Relaxed structures from a DFT study of the aqueous equilibrium [Cu(H2PO4)(H2O)4]⁺ ⇌ [Cu(HPO4)(H2O)4] + H⁺; ligand, in any protonation state: phosphate

They can include metastable forms and fragments. Learned potentials proposed many of the starting structures.

A dissolved species (1 Cu, 11 H, 9 O and 1 P atoms, doublet), relaxed in B3LYP-D4 in a continuum of water:
22
pbc="F F F"
Cu -0.159 0.369 0.542
O -0.608 -0.842 -0.899
P 0.502 -1.631 -1.654
O 1.272 -2.52 -0.693
O 1.345 -0.706 -2.508
O -0.298 -2.662 -2.621
O -2.045 -0.295 1.784
O 1.01 -1.054 1.449
O 1.586 1.371 -0.77
O -1.322 1.891 -0.292
O 0.324 1.64 2.048
H -0.763 2.409 -0.897
H 1.214 -1.721 0.716
H -2.71 0.407 1.867
H -0.168 2.478 2.006
H 2.447 1.316 -0.328
H 1.865 -0.694 1.734
H 0.133 1.273 2.928
H -0.729 -2.223 -3.373
H -2.018 1.514 -0.856
H -2.5 -1.007 1.308
H 1.621 0.687 -1.49

A dissolved species (1 Cu, 9 H, 8 O and 1 P atoms, doublet), relaxed in B3LYP-D4 in a continuum of water:
19
pbc="F F F"
Cu 0.113 0.251 0.366
O -1.025 0.7 -1.229
P -1.917 -0.554 -1.013
O -1.442 -1.052 0.372
O -1.359 -1.716 -2.014
O -3.38 -0.366 -1.235
O 1.093 -0.54 1.972
O 1.575 1.638 0.035
O 1.362 -1.446 -0.991
O -0.933 1.795 1.788
H -1.676 -1.63 -2.928
H 1.603 0.111 2.483
H 1.738 -1.213 1.696
H 1.45 2.109 -0.806
H 2.465 1.252 -0.017
H 0.616 -1.713 -1.561
H 1.984 -1.008 -1.592
H -1.8 1.444 2.048
H -0.467 1.938 2.627

A dissolved species (1 Cu, 11 H, 9 O and 1 P atoms, doublet), relaxed in B3LYP-D4 in a continuum of water:
22
pbc="F F F"
Cu 0.355 -0.219 0.454
O -1.104 -0.62 -0.756
P -1.397 0.299 -1.978
O -1.924 1.649 -1.532
O -0.2 0.341 -2.913
O -2.552 -0.47 -2.819
O 1.855 0.239 1.75
O -0.24 2.098 0.549
O 1.03 -2.476 0.625
O 1.663 0.008 -1.11
O -0.923 -0.577 2.049
H -3.421 -0.449 -2.386
H 1.593 0.904 2.41
H 2.151 -0.533 2.263
H 0.485 2.662 0.238
H -0.896 2.09 -0.198
H 1.933 -2.622 0.302
H 1.034 -2.827 1.529
H 1.078 0.168 -1.918
H 2.214 0.8 -1.009
H -1.839 -0.58 1.722
H -0.894 0.117 2.728

A dissolved species with 12 outer waters (1 Cu, 35 H, 21 O and 1 P atoms, doublet), relaxed in B3LYP-D4 in a continuum of water:
58
pbc="F F F"
Cu -0.497 -0.139 1.079
O -0.813 -1.29 -0.521
P 0.313 -1.563 -1.555
O 1.537 -2.158 -0.874
O 0.638 -0.3 -2.355
O -0.348 -2.636 -2.534
O -1.983 -1.42 2.501
O 1.038 -1.339 1.6
O 0.991 1.473 -0.324
O -2.049 1.074 0.582
O -0.025 1.034 2.653
H -1.724 1.976 0.327
H 1.375 -1.733 0.746
H -2.768 -0.836 2.594
H -0.506 1.905 2.721
H 1.954 1.479 -0.125
H 1.778 -0.795 1.979
H -0.195 0.531 3.494
H 0.229 -2.828 -3.334
H -2.524 0.713 -0.22
H -2.25 -2.175 1.929
H 0.91 0.946 -1.155
O -0.79 3.395 0.01
H -0.962 3.953 -0.762
H -0.011 2.814 -0.211
O -3.078 -0.106 -1.583
H -2.395 -0.767 -1.333
H -2.604 0.441 -2.255
O -1.352 1.32 -3.219
H -0.604 0.739 -2.918
H -1.198 2.168 -2.776
O -1.166 3.46 2.73
H -1.087 3.626 1.763
H -2.119 3.425 2.901
O 1.255 -2.987 -4.629
H 1.854 -2.207 -4.531
H 1.829 -3.763 -4.54
O -2.314 -3.315 0.536
H -1.78 -2.653 0.035
H -3.175 -3.334 0.092
O 3.905 -0.994 -1.461
H 3.057 -1.448 -1.213
H 3.76 -0.773 -2.402
O 2.782 0.462 2.628
H 1.966 0.99 2.721
H 3.191 0.775 1.788
O 2.673 -0.677 -4.051
H 2.739 0.021 -4.719
H 1.91 -0.423 -3.462
O 3.701 1.172 0.132
H 3.852 0.403 -0.485
H 4.376 1.833 -0.082
O -3.834 0.669 2.648
H -3.239 1.004 1.94
H -3.603 1.185 3.435
O -0.486 -0.707 4.654
H -1.079 -1.165 4.014
H -1.056 -0.452 5.396

A dissolved species with 12 outer waters (1 Cu, 33 H, 20 O and 1 P atoms, doublet), relaxed in B3LYP-D4 in a continuum of water:
55
pbc="F F F"
Cu -0.639 -1.006 1.299
O -1.678 0.528 0.643
P -1.013 1.55 -0.321
O -2.065 2.718 -0.544
O 0.257 2.106 0.322
O -0.77 0.91 -1.685
O 0.362 -2.473 2.211
O -2.097 -2.316 0.791
O 0.615 0.287 2.201
O 0.526 -1.316 -0.756
H -1.962 3.545 0.025
H 1.325 -2.266 2.207
H 0.25 -3.392 1.827
H -2.883 -1.822 0.421
H -1.753 -2.867 0.038
H 1.523 -0.103 2.236
H 0.643 1.071 1.583
H 0.142 -0.566 -1.269
H 1.493 -1.131 -0.703
O -1.791 4.94 0.842
H -0.807 5 0.954
H -2.038 5.698 0.289
O 2.824 -1.261 2.07
H 3.615 -1.248 2.629
H 3.114 -1.044 1.149
O -0.082 -4.919 1.241
H -0.285 -4.669 0.314
H -0.965 -4.99 1.67
O 2.585 2.043 -1.03
H 1.746 2.057 -0.498
H 2.244 1.956 -1.952
O -3.959 -0.708 -0.26
H -3.33 -0.043 0.102
H -3.631 -0.816 -1.184
O -2.562 -4.52 2.468
H -2.557 -3.689 1.943
H -3.343 -5.006 2.161
O 0.867 4.577 1.214
H 1.581 4.824 0.586
H 0.651 3.648 0.95
O 3.168 -0.564 -0.514
H 3.064 0.406 -0.711
H 3.853 -0.892 -1.115
O -2.55 -0.906 -2.654
H -1.891 -0.241 -2.324
H -2.095 -1.758 -2.574
O -0.746 -3.636 -1.143
H -0.166 -2.834 -1.194
H -1.047 -3.829 -2.043
O 1.204 1.608 -3.379
H 0.948 2.404 -3.869
H 0.424 1.396 -2.801
O 2.943 4.787 -0.697
H 3.818 4.963 -0.319
H 2.921 3.81 -0.845
